Relaxed crystal structures

CsFeO2 (Pbca), relaxed in r2SCAN+U:
{"group": "Pbca", "cell": {"a": 5.916, "b": 11.891, "c": 16.835}, "sites": [["Cs", "8c", 0.7499, 0.0066, 0.0632], ["Cs", "8c", 0.8006, 0.2565, 0.1873], ["Fe", "8c", 0.2512, 0.0041, 0.1877], ["Fe", "8c", 0.284, 0.257, 0.0623], ["O", "8c", 0.5712, 0.2732, 0.0172], ["O", "8c", 0.2025, 0.3929, 0.1108], ["O", "8c", 0.4611, 0.988, 0.2698], ["O", "8c", 0.2867, 0.1448, 0.1399]]}

CsFeO2 (P213), relaxed in r2SCAN+U:
{"group": "P2_13", "cell": {"a": 8.463}, "sites": [["Cs", "4a", 0.5248, 0.5248, 0.5248], ["Cs", "4a", 0.7784, 0.7784, 0.7784], ["Fe", "4a", 0.0135, 0.0135, 0.0135], ["Fe", "4a", 0.2674, 0.2674, 0.2674], ["O", "4a", 0.1403, 0.1403, 0.1403], ["O", "12b", 0.6352, 0.6475, 0.0756]]}

CsFeO2 (P212121), relaxed in r2SCAN+U:
{"group": "P2_12_12_1", "cell": {"a": 5.98, "b": 6.009, "c": 8.312}, "sites": [["Cs", "4a", 0.059, 0.2373, 0.1298], ["Fe", "4a", 0.0347, 0.2641, 0.6243], ["O", "4a", 0.0326, 0.0358, 0.7765], ["O", "4a", 0.1791, 0.7143, 0.0358]]}

CsFeO2 (P212121), relaxed in HSE06:
{"group": "P2_12_12_1", "cell": {"a": 6.028, "b": 6.041, "c": 8.242}, "sites": [["Cs", "4a", 0.0701, 0.2425, 0.1295], ["Fe", "4a", 0.0378, 0.2603, 0.6234], ["O", "4a", 0.0175, 0.0255, 0.7686], ["O", "4a", 0.1754, 0.7299, 0.0393]]}

Ba4Fe6O13 (I-43m), relaxed in r2SCAN+U:
{"group": "I-43m", "cell": {"a": 9.621}, "sites": [["Ba", "8c", 0.1592, 0.1592, 0.1592], ["Fe", "12d", 0.25, 0.5, 0], ["O", "24g", 0.1487, 0.1487, 0.429], ["O", "2a", 0, 0, 0]]}

CsFe2O4 (P6322), relaxed in r2SCAN+U:
{"group": "P6_322", "cell": {"a": 5.694, "c": 9.184}, "sites": [["Cs", "2b", 0, 0, 0.25], ["Fe", "4f", "1/3", "2/3", 0.0533], ["O", "2c", "1/3", "2/3", 0.25], ["O", "6g", 0.3919, 0, 0]]}

RbFeO2 (P6322), relaxed in r2SCAN+U:
{"group": "P6_322", "cell": {"a": 5.68, "c": 9.874}, "sites": [["Rb", "2b", 0, 0, 0.25], ["Rb", "2d", "1/3", "2/3", 0.75], ["Fe", "4f", "1/3", "2/3", 0.0625], ["O", "2c", "1/3", "2/3", 0.25], ["O", "6g", 0.3862, 0, 0]]}

CsFeO2 (P6322), relaxed in r2SCAN+U:
{"group": "P6_322", "cell": {"a": 5.931, "c": 10.072}, "sites": [["Cs", "2b", 0, 0, 0.25], ["Cs", "2d", "1/3", "2/3", 0.75], ["Fe", "4f", "1/3", "2/3", 0.0644], ["O", "2c", "1/3", "2/3", 0.25], ["O", "6g", 0.4272, 0, 0]]}
